Relaxed structures from a DFT study of the reaction O-H* + SiH3(NiPr2) → O-SiH3* + HNiPr2 (first ligand exchange) on hydroxylated wurtzite ZnO(0001), with 5.6 bridging OH per nm²

They can include metastable forms and reference structures, such as a clean host or a free molecule. Learned potentials proposed many of the starting structures, and made any amorphous part.

A slab (C6H29NO54SiZn48), relaxed in r2SCAN+rVV10 with the first 54 atoms held:
139
Lattice="11.174 0 0 -5.587 9.677 0 0 0 30" pbc="T T F"
H 0.863 1.576 6
H 6.45 1.576 6
H 0.863 4.802 6
H 6.45 4.801 6
H 0.863 8.027 6
H 6.45 8.027 6
O 0.86 1.577 6.964
O 6.447 1.577 6.964
O 3.672 3.197 6.997
O 9.259 3.197 6.997
O 0.86 4.803 6.964
O 6.447 4.803 6.964
O -1.915 6.423 6.997
O 3.672 6.423 6.997
O 0.86 8.028 6.964
O 6.447 8.029 6.964
O -1.915 9.648 6.997
O 3.672 9.649 6.997
Zn 4.475 1.585 7.592
Zn 10.062 1.585 7.592
Zn 1.898 3.19 7.625
Zn 7.486 3.19 7.625
Zn -1.112 4.81 7.592
Zn 4.475 4.81 7.592
Zn -3.689 6.416 7.625
Zn 1.899 6.416 7.625
Zn -1.112 8.036 7.592
Zn 4.475 8.036 7.592
Zn -3.689 9.642 7.625
Zn 1.898 9.642 7.625
O 4.606 1.587 9.586
O 10.193 1.587 9.586
O 1.751 3.179 9.559
O 7.339 3.179 9.559
O -0.981 4.812 9.586
O 4.606 4.812 9.586
O 1.752 6.405 9.559
O 7.339 6.405 9.559
O -0.981 8.038 9.586
O 4.606 8.038 9.586
O -3.836 9.63 9.559
O 1.751 9.63 9.559
Zn 3.638 3.2 10.166
Zn 9.225 3.2 10.166
Zn -1.949 6.425 10.166
Zn 3.638 6.425 10.166
Zn -1.949 9.651 10.166
Zn 3.638 9.651 10.166
Zn 0.864 1.565 10.272
Zn 6.451 1.565 10.272
Zn 0.864 4.791 10.272
Zn 6.451 4.79 10.272
Zn 0.864 8.016 10.272
Zn 6.451 8.016 10.272
O 9.194 0.003 12.13
O 3.575 3.18 12.135
O 9.183 3.253 12.14
O -1.957 6.401 12.114
O 3.593 6.449 12.142
O -1.978 9.605 12.139
O 0.899 1.549 12.241
O 6.453 1.57 12.218
O 6.417 4.76 12.195
O 0.897 8.046 12.233
O 6.458 8.015 12.221
O 0.883 4.804 12.263
Zn 4.548 1.565 12.701
Zn 10.144 1.631 12.672
Zn 4.526 4.808 12.699
Zn -1.013 7.995 12.748
Zn 4.551 8.065 12.714
Zn -1.022 4.834 12.832
Zn 7.388 6.359 12.815
Zn 1.777 3.177 12.945
Zn 7.357 3.182 12.915
Zn 1.785 6.435 12.944
Zn -3.779 9.6 12.918
Zn 1.799 9.666 12.932
O 4.475 1.523 14.628
O 10.158 1.742 14.597
O 4.425 4.821 14.629
O 7.353 6.255 14.735
O -0.988 7.91 14.675
O 4.565 8.155 14.665
O -0.996 4.885 14.79
O 7.449 0.056 14.925
O 7.319 3.174 14.886
O 1.761 3.116 14.985
O 1.818 6.509 14.97
O -3.771 9.511 14.966
Zn 9.35 0.118 15.344
Zn 3.695 3.161 15.341
Zn 9.199 3.291 15.332
Zn 3.745 6.503 15.327
Zn 0.752 1.454 15.398
Zn 6.397 7.834 15.355
Zn -1.832 9.533 15.35
Zn 0.844 4.838 15.513
Zn 6.231 4.769 15.507
Zn 0.781 8.155 15.503
Zn 6.241 1.599 15.574
Zn -1.995 6.42 15.582
O 5.394 6.495 16.61
O 5.276 3.189 16.666
O -0.234 9.628 16.67
O 10.673 0.642 16.858
H -2.267 6.775 17.082
O -1.458 3.111 17.297
H -1.085 2.197 17.367
O 0.599 4.788 17.441
H 10.962 0.015 17.527
H -0.701 3.746 17.467
H 0.979 7.274 17.535
H 5.166 3.21 17.62
H 5.354 6.517 17.569
H -0.312 9.484 17.618
H 3.355 5.035 17.908
H 3.295 7.635 18.217
Si 0.562 6.085 18.396
C 3.625 4.961 18.965
H 4.718 4.954 19.039
H -0.775 6.362 18.966
H 3.24 4.01 19.335
C 3.555 7.473 19.267
H 4.645 7.531 19.363
N 1.571 6.084 19.795
C 3.034 6.123 19.764
H 3.119 8.287 19.848
H 3.381 6.011 20.795
H 1.102 3.677 20.991
H -0.111 5.822 20.95
C 0.971 5.837 21.114
C 1.359 4.474 21.691
H 0.92 7.921 21.697
H 2.431 4.414 21.898
C 1.262 6.967 22.101
H 2.33 7.051 22.316
H 0.834 4.294 22.631
H 0.751 6.788 23.049

A slab (C6H29NO54SiZn48), relaxed in r2SCAN+rVV10 with the first 54 atoms held:
139
Lattice="11.174 0 0 -5.587 9.677 0 0 0 30" pbc="T T F"
H 0.863 1.576 6
H 6.45 1.576 6
H 0.863 4.802 6
H 6.45 4.801 6
H 0.863 8.027 6
H 6.45 8.027 6
O 0.86 1.577 6.964
O 6.447 1.577 6.964
O 3.672 3.197 6.997
O 9.259 3.197 6.997
O 0.86 4.803 6.964
O 6.447 4.803 6.964
O -1.915 6.423 6.997
O 3.672 6.423 6.997
O 0.86 8.028 6.964
O 6.447 8.029 6.964
O -1.915 9.648 6.997
O 3.672 9.649 6.997
Zn 4.475 1.585 7.592
Zn 10.062 1.585 7.592
Zn 1.898 3.19 7.625
Zn 7.486 3.19 7.625
Zn -1.112 4.81 7.592
Zn 4.475 4.81 7.592
Zn -3.689 6.416 7.625
Zn 1.899 6.416 7.625
Zn -1.112 8.036 7.592
Zn 4.475 8.036 7.592
Zn -3.689 9.642 7.625
Zn 1.898 9.642 7.625
O 4.606 1.587 9.586
O 10.193 1.587 9.586
O 1.751 3.179 9.559
O 7.339 3.179 9.559
O -0.981 4.812 9.586
O 4.606 4.812 9.586
O 1.752 6.405 9.559
O 7.339 6.405 9.559
O -0.981 8.038 9.586
O 4.606 8.038 9.586
O -3.836 9.63 9.559
O 1.751 9.63 9.559
Zn 3.638 3.2 10.166
Zn 9.225 3.2 10.166
Zn -1.949 6.425 10.166
Zn 3.638 6.425 10.166
Zn -1.949 9.651 10.166
Zn 3.638 9.651 10.166
Zn 0.864 1.565 10.272
Zn 6.451 1.565 10.272
Zn 0.864 4.791 10.272
Zn 6.451 4.79 10.272
Zn 0.864 8.016 10.272
Zn 6.451 8.016 10.272
O 9.179 0 12.135
O 3.569 3.189 12.127
O 9.174 3.229 12.143
O -1.983 6.411 12.139
O 3.599 6.437 12.12
O -1.971 9.617 12.125
O 0.885 1.551 12.241
O 6.468 1.569 12.22
O 0.876 4.788 12.247
O 6.447 4.792 12.214
O 0.9 8.047 12.226
O 6.461 8.007 12.214
Zn 4.556 1.577 12.678
Zn 10.136 1.614 12.7
Zn 4.54 4.807 12.684
Zn -1.005 8.011 12.725
Zn 4.552 8.056 12.69
Zn -1.028 4.819 12.785
Zn 1.776 3.171 12.948
Zn 7.347 3.188 12.93
Zn 1.79 6.424 12.909
Zn 7.368 6.393 12.914
Zn -3.777 9.595 12.897
Zn 1.791 9.656 12.969
O 4.496 1.577 14.592
O 10.144 1.703 14.642
O 4.464 4.815 14.606
O 4.534 8.113 14.619
O -1.008 4.844 14.744
O -0.973 7.977 14.659
O 7.302 3.2 14.912
O 1.831 6.446 14.888
O 7.352 6.37 14.886
O -3.736 9.522 14.894
O 7.417 0.026 14.977
O 1.755 3.107 14.997
Zn 3.699 3.183 15.331
Zn 9.191 3.253 15.327
Zn 3.731 6.475 15.302
Zn -1.839 9.607 15.334
Zn 9.331 0.059 15.351
Zn 0.764 1.427 15.39
Zn -1.943 6.447 15.384
Zn 0.853 4.84 15.496
Zn 6.285 7.981 15.544
Zn 6.22 1.614 15.599
Zn 6.217 4.809 15.553
Zn 0.771 8.104 15.582
O 5.21 0.12 16.698
O 10.948 0.1 16.664
O 5.253 3.247 16.697
O 5.316 6.466 16.655
H -1.574 6.772 17.032
H 0.57 7.216 17.045
O -1.494 3.169 17.307
H -0.683 3.859 17.411
O 0.334 4.859 17.374
H 10.817 0.336 17.587
H 5.103 3.221 17.646
H 5.158 6.497 17.602
H -0.41 9.588 17.636
H 2.626 6.499 17.84
H 1.866 8.991 17.839
H 9.022 3.491 17.932
Si -0.336 6.218 18.015
H -1.461 5.579 18.818
C 2.719 6.582 18.926
C 1.946 8.976 18.928
H 3.732 6.922 19.164
H 2.949 9.321 19.196
H 6.814 0.016 19.33
H 2.57 5.587 19.347
N 0.314 7.091 19.382
C 1.702 7.574 19.493
H -1.441 6.778 20.406
H 1.914 7.64 20.565
H -0.958 9.189 20.574
C -0.425 7.089 20.656
H 0.109 5.067 21.202
C -0.522 8.479 21.281
H 0.454 8.861 21.59
C 0.121 6.062 21.65
H 1.147 6.288 21.95
H -1.155 8.449 22.17
H -0.487 6.042 22.558

A slab (C6H29NO54SiZn48), relaxed in r2SCAN+rVV10 with the first 54 atoms held:
139
Lattice="11.174 0 0 -5.587 9.677 0 0 0 30" pbc="T T F"
H 0.863 1.576 6
H 6.45 1.576 6
H 0.863 4.802 6
H 6.45 4.801 6
H 0.863 8.027 6
H 6.45 8.027 6
O 0.86 1.577 6.964
O 6.447 1.577 6.964
O 3.672 3.197 6.997
O 9.259 3.197 6.997
O 0.86 4.803 6.964
O 6.447 4.803 6.964
O -1.915 6.423 6.997
O 3.672 6.423 6.997
O 0.86 8.028 6.964
O 6.447 8.029 6.964
O -1.915 9.648 6.997
O 3.672 9.649 6.997
Zn 4.475 1.585 7.592
Zn 10.062 1.585 7.592
Zn 1.898 3.19 7.625
Zn 7.486 3.19 7.625
Zn -1.112 4.81 7.592
Zn 4.475 4.81 7.592
Zn -3.689 6.416 7.625
Zn 1.899 6.416 7.625
Zn -1.112 8.036 7.592
Zn 4.475 8.036 7.592
Zn -3.689 9.642 7.625
Zn 1.898 9.642 7.625
O 4.606 1.587 9.586
O 10.193 1.587 9.586
O 1.751 3.179 9.559
O 7.339 3.179 9.559
O -0.981 4.812 9.586
O 4.606 4.812 9.586
O 1.752 6.405 9.559
O 7.339 6.405 9.559
O -0.981 8.038 9.586
O 4.606 8.038 9.586
O -3.836 9.63 9.559
O 1.751 9.63 9.559
Zn 3.638 3.2 10.166
Zn 9.225 3.2 10.166
Zn -1.949 6.425 10.166
Zn 3.638 6.425 10.166
Zn -1.949 9.651 10.166
Zn 3.638 9.651 10.166
Zn 0.864 1.565 10.272
Zn 6.451 1.565 10.272
Zn 0.864 4.791 10.272
Zn 6.451 4.79 10.272
Zn 0.864 8.016 10.272
Zn 6.451 8.016 10.272
O 9.178 0 12.135
O 3.569 3.189 12.128
O 9.175 3.229 12.144
O -1.983 6.412 12.142
O 3.602 6.436 12.118
O -1.972 9.619 12.125
O 0.887 1.551 12.242
O 6.468 1.568 12.221
O 0.875 4.786 12.245
O 6.448 4.792 12.214
O 0.899 8.047 12.225
O 6.463 8.009 12.214
Zn 4.556 1.578 12.68
Zn 10.138 1.614 12.698
Zn 4.541 4.806 12.683
Zn -1.004 8.015 12.726
Zn 4.553 8.056 12.687
Zn -1.027 4.819 12.784
Zn 7.347 3.187 12.931
Zn 1.791 6.422 12.903
Zn 7.365 6.394 12.914
Zn -3.776 9.596 12.901
Zn 1.776 3.171 12.952
Zn 1.789 9.655 12.971
O 4.497 1.58 14.595
O 10.145 1.701 14.64
O 4.47 4.814 14.605
O 4.536 8.111 14.615
O -1.006 4.845 14.747
O -0.973 7.986 14.66
O 7.304 3.2 14.914
O 1.839 6.437 14.876
O 7.349 6.373 14.888
O -3.734 9.524 14.899
O 7.414 0.024 14.978
O 1.755 3.11 15.002
Zn 9.329 0.057 15.345
Zn 3.699 3.186 15.333
Zn 9.193 3.251 15.324
Zn 3.733 6.473 15.297
Zn -1.837 9.613 15.345
Zn 0.764 1.427 15.393
Zn -1.943 6.453 15.36
Zn 0.857 4.847 15.501
Zn 6.22 1.617 15.603
Zn 6.219 4.81 15.556
Zn 6.282 7.986 15.551
Zn 0.776 8.1 15.589
O 5.204 0.144 16.711
O 10.942 0.093 16.66
O 5.253 3.258 16.698
O 5.314 6.471 16.659
H -1.585 6.785 17.033
H 0.561 7.207 17.009
O -1.49 3.154 17.304
H -0.684 3.841 17.409
O 0.329 4.864 17.379
H 10.8 0.315 17.585
H 5.104 3.229 17.647
H 5.154 6.506 17.605
H -0.393 9.579 17.641
H 2.578 6.615 17.789
H 9.027 3.482 17.927
Si -0.393 6.202 18.002
H 1.822 9.071 17.999
H -1.509 5.521 18.781
C 2.63 6.577 18.879
C 1.898 8.976 19.085
H 2.441 5.547 19.184
H 3.64 6.861 19.189
N 0.224 7.125 19.341
H -1.895 8.838 19.426
H 2.9 9.295 19.388
C 1.626 7.533 19.519
H 1.178 9.663 19.538
H -2.591 7.226 19.638
C -1.988 7.998 20.118
C -0.61 7.47 20.508
H 1.812 7.482 20.601
H -2.524 8.343 21.005
H -0.096 8.302 21.007
H -1.248 5.484 21.075
C -0.704 6.322 21.512
H 0.293 5.972 21.787
H -1.219 6.636 22.424

A slab (C6H29NO54SiZn48), relaxed in r2SCAN+rVV10 with the first 54 atoms held:
139
Lattice="11.174 0 0 -5.587 9.677 0 0 0 30" pbc="T T F"
H 0.863 1.576 6
H 6.45 1.576 6
H 0.863 4.802 6
H 6.45 4.802 6
H 0.863 8.027 6
H 6.45 8.027 6
O 0.86 1.577 6.964
O 6.447 1.577 6.964
O 3.672 3.197 6.997
O 9.259 3.197 6.997
O 0.86 4.803 6.964
O 6.447 4.803 6.964
O -1.915 6.423 6.997
O 3.672 6.423 6.997
O 0.86 8.028 6.964
O 6.447 8.029 6.964
O -1.915 9.648 6.997
O 3.672 9.648 6.997
Zn 4.475 1.585 7.592
Zn 10.062 1.585 7.592
Zn 1.898 3.19 7.626
Zn 7.486 3.19 7.626
Zn -1.112 4.81 7.592
Zn 4.475 4.81 7.592
Zn -3.688 6.416 7.626
Zn 1.898 6.416 7.626
Zn -1.112 8.036 7.592
Zn 4.475 8.036 7.592
Zn -3.688 9.642 7.626
Zn 1.898 9.642 7.626
O 4.606 1.587 9.586
O 10.193 1.587 9.586
O 1.752 3.179 9.559
O 7.339 3.179 9.559
O -0.981 4.812 9.586
O 4.606 4.812 9.586
O 1.752 6.405 9.559
O 7.339 6.405 9.559
O -0.981 8.038 9.586
O 4.606 8.038 9.586
O -3.836 9.63 9.559
O 1.752 9.63 9.559
Zn 3.638 3.2 10.166
Zn 9.225 3.2 10.166
Zn -1.949 6.425 10.166
Zn 3.638 6.425 10.166
Zn -1.949 9.651 10.166
Zn 3.638 9.651 10.166
Zn 0.864 1.565 10.272
Zn 6.451 1.565 10.272
Zn 0.864 4.791 10.272
Zn 6.451 4.79 10.272
Zn 0.864 8.016 10.272
Zn 6.451 8.016 10.272
O 3.583 3.193 12.131
O 9.173 3.192 12.124
O -2.005 6.418 12.125
O 3.583 6.421 12.124
O -2.009 9.646 12.132
O 3.577 9.645 12.126
O 0.891 1.573 12.233
O 6.468 1.572 12.23
O 0.89 4.802 12.229
O 6.473 4.798 12.227
O 0.884 8.028 12.229
O 6.478 8.029 12.231
Zn 4.554 1.579 12.688
Zn 10.146 1.578 12.671
Zn -1.028 4.806 12.672
Zn 4.557 4.809 12.673
Zn -1.033 8.032 12.677
Zn 4.559 8.034 12.672
Zn 7.37 3.185 12.947
Zn 1.78 3.19 12.958
Zn 1.782 6.418 12.954
Zn 7.367 6.411 12.952
Zn -3.808 9.638 12.972
Zn 1.776 9.639 12.959
O 4.528 1.582 14.62
O 10.124 1.575 14.595
O -1.047 4.802 14.598
O 4.536 4.818 14.601
O -1.062 8.026 14.602
O 4.538 8.036 14.594
O 7.397 3.179 14.945
O 1.797 3.196 14.972
O 1.804 6.426 14.957
O 7.385 6.402 14.956
O -3.801 9.641 14.994
O 1.785 9.644 14.971
Zn 3.722 3.208 15.296
Zn 9.306 3.189 15.297
Zn -1.871 6.41 15.304
Zn 3.716 6.429 15.31
Zn -1.875 9.637 15.326
Zn 3.703 9.642 15.305
Zn 0.668 1.582 15.56
Zn 6.268 1.582 15.569
Zn 0.683 4.813 15.56
Zn 6.276 4.799 15.554
Zn 0.667 8.029 15.573
Zn 6.256 8.015 15.575
O -0.317 3.184 16.703
O 5.338 3.226 16.683
O -0.282 6.398 16.687
O 5.276 6.438 16.699
O -0.332 9.628 16.71
O 5.216 9.64 16.713
H -3.004 7.758 17.329
H -0.488 3.21 17.648
H 5.224 3.287 17.635
H -0.414 6.392 17.638
H -0.564 9.57 17.643
H 3.606 1.777 17.722
H 5.166 6.481 17.652
H 5.01 9.648 17.652
H 1.668 0.271 17.888
H 2.083 2.667 17.925
C 2.789 1.989 18.415
C 2.086 0.697 18.809
Si -2.856 7.751 18.81
H -1.718 6.886 19.218
H 0.199 1.642 19.287
H 3.201 2.512 19.284
N -2.562 9.362 19.328
H -4.095 7.118 19.364
H 5.548 0.694 19.597
C 0.913 0.959 19.755
H 0.392 0.031 20.002
H -0.019 8.66 20.042
C -0.339 9.654 20.365
C 3.737 0.012 20.575
H 1.247 1.419 20.689
H 3.462 1.04 20.832
H 5.78 0.22 21.287
H -1.98 7.761 21.568
C -2.269 8.8 21.745
H -3.35 8.833 21.892
H -1.785 9.122 22.67

A slab (H14O54SiZn48), relaxed in r2SCAN+rVV10 with the first 54 atoms held:
117
Lattice="11.174 0 0 -5.587 9.677 0 0 0 30" pbc="T T F"
H 0.863 1.576 6
H 6.45 1.576 6
H 0.863 4.802 6
H 6.45 4.801 6
H 0.863 8.027 6
H 6.45 8.027 6
O 0.86 1.577 6.964
O 6.447 1.577 6.964
O 3.672 3.197 6.997
O 9.259 3.197 6.997
O 0.86 4.803 6.964
O 6.447 4.803 6.964
O -1.915 6.423 6.997
O 3.672 6.423 6.997
O 0.86 8.028 6.964
O 6.447 8.029 6.964
O -1.915 9.648 6.997
O 3.672 9.649 6.997
Zn 4.475 1.585 7.592
Zn 10.062 1.585 7.592
Zn 1.898 3.19 7.625
Zn 7.486 3.19 7.625
Zn -1.112 4.81 7.592
Zn 4.475 4.81 7.592
Zn -3.689 6.416 7.625
Zn 1.899 6.416 7.625
Zn -1.112 8.036 7.592
Zn 4.475 8.036 7.592
Zn -3.689 9.642 7.625
Zn 1.898 9.642 7.625
O 4.606 1.587 9.586
O 10.193 1.587 9.586
O 1.751 3.179 9.559
O 7.339 3.179 9.559
O -0.981 4.812 9.586
O 4.606 4.812 9.586
O 1.752 6.405 9.559
O 7.339 6.405 9.559
O -0.981 8.038 9.586
O 4.606 8.038 9.586
O -3.836 9.63 9.559
O 1.751 9.63 9.559
Zn 3.638 3.2 10.166
Zn 9.225 3.2 10.166
Zn -1.949 6.425 10.166
Zn 3.638 6.425 10.166
Zn -1.949 9.651 10.166
Zn 3.638 9.651 10.166
Zn 0.864 1.565 10.272
Zn 6.451 1.565 10.272
Zn 0.864 4.791 10.272
Zn 6.451 4.79 10.272
Zn 0.864 8.016 10.272
Zn 6.451 8.016 10.272
O 3.586 3.192 12.126
O 9.168 3.193 12.126
O -2.008 6.421 12.126
O 3.577 6.419 12.131
O -2.006 9.646 12.125
O 3.587 9.647 12.127
O 0.887 1.57 12.229
O 6.474 1.577 12.229
O 0.891 4.799 12.233
O 6.47 4.798 12.229
O 0.891 8.024 12.234
O 6.469 8.026 12.229
Zn 4.558 1.58 12.68
Zn 10.146 1.584 12.682
Zn -1.031 4.806 12.666
Zn 4.554 4.807 12.682
Zn -1.031 8.035 12.668
Zn 4.554 8.031 12.683
Zn 1.785 9.645 12.949
Zn 1.784 3.179 12.952
Zn 7.369 3.189 12.961
Zn 1.779 6.41 12.966
Zn 7.36 6.413 12.952
Zn -3.806 9.635 12.961
O 4.538 1.574 14.605
O 10.126 1.595 14.608
O -1.051 4.815 14.591
O 4.522 4.81 14.608
O -1.051 8.035 14.595
O 4.523 8.033 14.61
O 1.805 3.17 14.956
O 7.389 3.195 14.966
O 1.777 6.41 14.997
O 7.375 6.413 14.956
O -3.785 9.629 14.965
O 1.806 9.651 14.955
Zn 3.719 3.187 15.312
Zn 9.304 3.206 15.317
Zn -1.883 6.423 15.274
Zn 3.709 6.421 15.325
Zn -1.872 9.643 15.32
Zn 3.721 9.657 15.312
Zn 0.677 4.779 15.539
Zn 0.683 8.047 15.528
Zn 0.681 1.57 15.573
Zn 6.267 1.581 15.571
Zn 6.257 4.803 15.573
Zn 6.258 8.026 15.576
O -0.299 3.242 16.688
O 5.283 3.19 16.694
O 5.28 6.425 16.698
O -0.297 9.624 16.691
O 5.285 9.664 16.692
O -0.406 6.43 16.758
H 10.746 0.008 17.644
H 5.158 3.195 17.646
H -0.434 3.344 17.635
H -0.423 9.626 17.644
H 5.168 6.435 17.652
Si -0.642 6.608 18.347
H -1.814 7.489 18.648
H -0.907 5.303 19.029
H 0.542 7.218 19.023

A slab (H14O54SiZn48), relaxed in r2SCAN+rVV10 with the first 54 atoms held:
117
Lattice="11.174 0 0 -5.587 9.677 0 0 0 30" pbc="T T F"
H 0.863 1.576 6
H 6.45 1.576 6
H 0.863 4.802 6
H 6.45 4.801 6
H 0.863 8.027 6
H 6.45 8.027 6
O 0.86 1.577 6.964
O 6.447 1.577 6.964
O 3.672 3.197 6.997
O 9.259 3.197 6.997
O 0.86 4.803 6.964
O 6.447 4.803 6.964
O -1.915 6.423 6.997
O 3.672 6.423 6.997
O 0.86 8.028 6.964
O 6.447 8.029 6.964
O -1.915 9.648 6.997
O 3.672 9.649 6.997
Zn 4.475 1.585 7.592
Zn 10.062 1.585 7.592
Zn 1.898 3.19 7.625
Zn 7.486 3.19 7.625
Zn -1.112 4.81 7.592
Zn 4.475 4.81 7.592
Zn -3.689 6.416 7.625
Zn 1.899 6.416 7.625
Zn -1.112 8.036 7.592
Zn 4.475 8.036 7.592
Zn -3.689 9.642 7.625
Zn 1.898 9.642 7.625
O 4.606 1.587 9.586
O 10.193 1.587 9.586
O 1.751 3.179 9.559
O 7.339 3.179 9.559
O -0.981 4.812 9.586
O 4.606 4.812 9.586
O 1.752 6.405 9.559
O 7.339 6.405 9.559
O -0.981 8.038 9.586
O 4.606 8.038 9.586
O -3.836 9.63 9.559
O 1.751 9.63 9.559
Zn 3.638 3.2 10.166
Zn 9.225 3.2 10.166
Zn -1.949 6.425 10.166
Zn 3.638 6.425 10.166
Zn -1.949 9.651 10.166
Zn 3.638 9.651 10.166
Zn 0.864 1.565 10.272
Zn 6.451 1.565 10.272
Zn 0.864 4.791 10.272
Zn 6.451 4.79 10.272
Zn 0.864 8.016 10.272
Zn 6.451 8.016 10.272
O 3.586 3.191 12.126
O 9.168 3.191 12.126
O -2.008 6.419 12.126
O 3.577 6.418 12.131
O -2.006 9.644 12.126
O 3.588 9.646 12.126
O 0.888 1.571 12.229
O 6.474 1.58 12.228
O 0.89 4.8 12.233
O 6.47 4.8 12.23
O 0.89 8.025 12.234
O 6.471 8.028 12.23
Zn 4.557 1.578 12.681
Zn 10.146 1.583 12.681
Zn -1.031 4.805 12.667
Zn 4.555 4.806 12.682
Zn -1.032 8.033 12.67
Zn 4.555 8.03 12.682
Zn 1.786 9.647 12.946
Zn 1.784 3.181 12.952
Zn 7.368 3.191 12.961
Zn 1.779 6.411 12.965
Zn 7.361 6.414 12.954
Zn -3.806 9.637 12.962
O 4.537 1.567 14.606
O 10.127 1.588 14.607
O -1.053 4.808 14.591
O 4.522 4.804 14.608
O -1.051 8.026 14.598
O 4.523 8.027 14.608
O 1.805 3.176 14.956
O 7.388 3.198 14.966
O 1.777 6.414 14.996
O 7.375 6.416 14.958
O -3.785 9.633 14.967
O 1.807 9.657 14.951
Zn 3.719 3.182 15.312
Zn 9.303 3.198 15.315
Zn -1.884 6.415 15.28
Zn 3.708 6.416 15.323
Zn -1.872 9.635 15.321
Zn 3.722 9.651 15.31
Zn 0.674 4.78 15.543
Zn 0.687 8.051 15.52
Zn 0.681 1.572 15.576
Zn 6.267 1.582 15.569
Zn 6.256 4.804 15.573
Zn 6.257 8.027 15.577
O -0.297 3.222 16.687
O 5.282 3.179 16.694
O 5.276 6.414 16.697
O -0.292 9.608 16.69
O 5.284 9.649 16.692
O -0.407 6.398 16.759
H 5.157 3.174 17.646
H -0.426 3.311 17.636
H -0.415 9.597 17.643
H 5.158 9.659 17.645
H 5.158 6.416 17.651
Si -0.572 6.579 18.355
H -1.721 7.469 18.709
H 0.648 7.179 18.975
H -0.812 5.277 19.053

A slab (H14O54SiZn48), relaxed in r2SCAN+rVV10 with the first 54 atoms held:
117
Lattice="11.174 0 0 -5.587 9.677 0 0 0 30" pbc="T T F"
H 0.863 1.576 6
H 6.45 1.576 6
H 0.863 4.802 6
H 6.45 4.801 6
H 0.863 8.027 6
H 6.45 8.027 6
O 0.86 1.577 6.964
O 6.447 1.577 6.964
O 3.672 3.197 6.997
O 9.259 3.197 6.997
O 0.86 4.803 6.964
O 6.447 4.803 6.964
O -1.915 6.423 6.997
O 3.672 6.423 6.997
O 0.86 8.028 6.964
O 6.447 8.029 6.964
O -1.915 9.648 6.997
O 3.672 9.649 6.997
Zn 4.475 1.585 7.592
Zn 10.062 1.585 7.592
Zn 1.898 3.19 7.625
Zn 7.486 3.19 7.625
Zn -1.112 4.81 7.592
Zn 4.475 4.81 7.592
Zn -3.689 6.416 7.625
Zn 1.899 6.416 7.625
Zn -1.112 8.036 7.592
Zn 4.475 8.036 7.592
Zn -3.689 9.642 7.625
Zn 1.898 9.642 7.625
O 4.606 1.587 9.586
O 10.193 1.587 9.586
O 1.751 3.179 9.559
O 7.339 3.179 9.559
O -0.981 4.812 9.586
O 4.606 4.812 9.586
O 1.752 6.405 9.559
O 7.339 6.405 9.559
O -0.981 8.038 9.586
O 4.606 8.038 9.586
O -3.836 9.63 9.559
O 1.751 9.63 9.559
Zn 3.638 3.2 10.166
Zn 9.225 3.2 10.166
Zn -1.949 6.425 10.166
Zn 3.638 6.425 10.166
Zn -1.949 9.651 10.166
Zn 3.638 9.651 10.166
Zn 0.864 1.565 10.272
Zn 6.451 1.565 10.272
Zn 0.864 4.791 10.272
Zn 6.451 4.79 10.272
Zn 0.864 8.016 10.272
Zn 6.451 8.016 10.272
O 3.6 3.165 12.14
O 9.195 3.209 12.112
O -2.014 6.448 12.112
O -1.979 9.624 12.127
O 0.865 1.574 12.223
O 6.489 1.59 12.245
O 0.923 4.789 12.232
O 6.441 4.795 12.21
O 3.583 6.427 12.153
O 6.421 8.018 12.195
O 3.594 9.653 12.154
O 0.9 8.025 12.258
Zn -1.018 4.837 12.626
Zn 4.57 1.555 12.695
Zn 10.132 1.6 12.724
Zn 4.541 4.802 12.707
Zn -1.021 8.015 12.742
Zn 4.55 8.035 12.778
Zn 1.795 3.156 12.939
Zn 7.403 3.235 12.918
Zn 7.336 6.424 12.905
Zn -3.82 9.603 12.863
Zn 1.786 6.402 12.98
Zn 1.793 9.652 12.957
O -0.986 4.918 14.522
O 4.587 1.479 14.644
O 4.476 4.755 14.639
O 10.107 1.683 14.663
O -0.998 8.01 14.68
O 4.525 8.056 14.713
O 7.285 6.413 14.841
O -3.823 9.574 14.812
O 7.464 3.309 14.907
O 7.378 0.042 15.02
O 1.815 3.071 14.972
O 1.774 6.368 15.052
Zn 3.743 3.107 15.346
Zn -2.003 6.364 15.306
Zn -1.957 9.599 15.281
Zn 9.34 0.026 15.369
Zn 0.733 1.451 15.437
Zn 6.389 1.733 15.402
Zn -1.801 3.346 15.388
Zn 3.736 6.411 15.369
Zn 0.726 4.695 15.467
Zn 0.775 8.05 15.509
Zn 6.26 4.846 15.551
Zn 6.37 8.003 15.777
O 10.94 0.096 16.696
O 5.364 3.069 16.656
O 5.289 6.353 16.724
O -0.423 3.724 16.826
H -1.694 9.461 16.962
O -1.625 6.411 17.194
H -3.341 8.063 17.204
H -0.798 4.44 17.365
O 0.119 8.241 17.426
H 10.893 0.257 17.643
H 5.299 2.966 17.61
Si -1.745 7.972 17.608
H 5.242 6.309 17.683
H 0.527 7.527 17.931
H -1.838 8.31 19.051
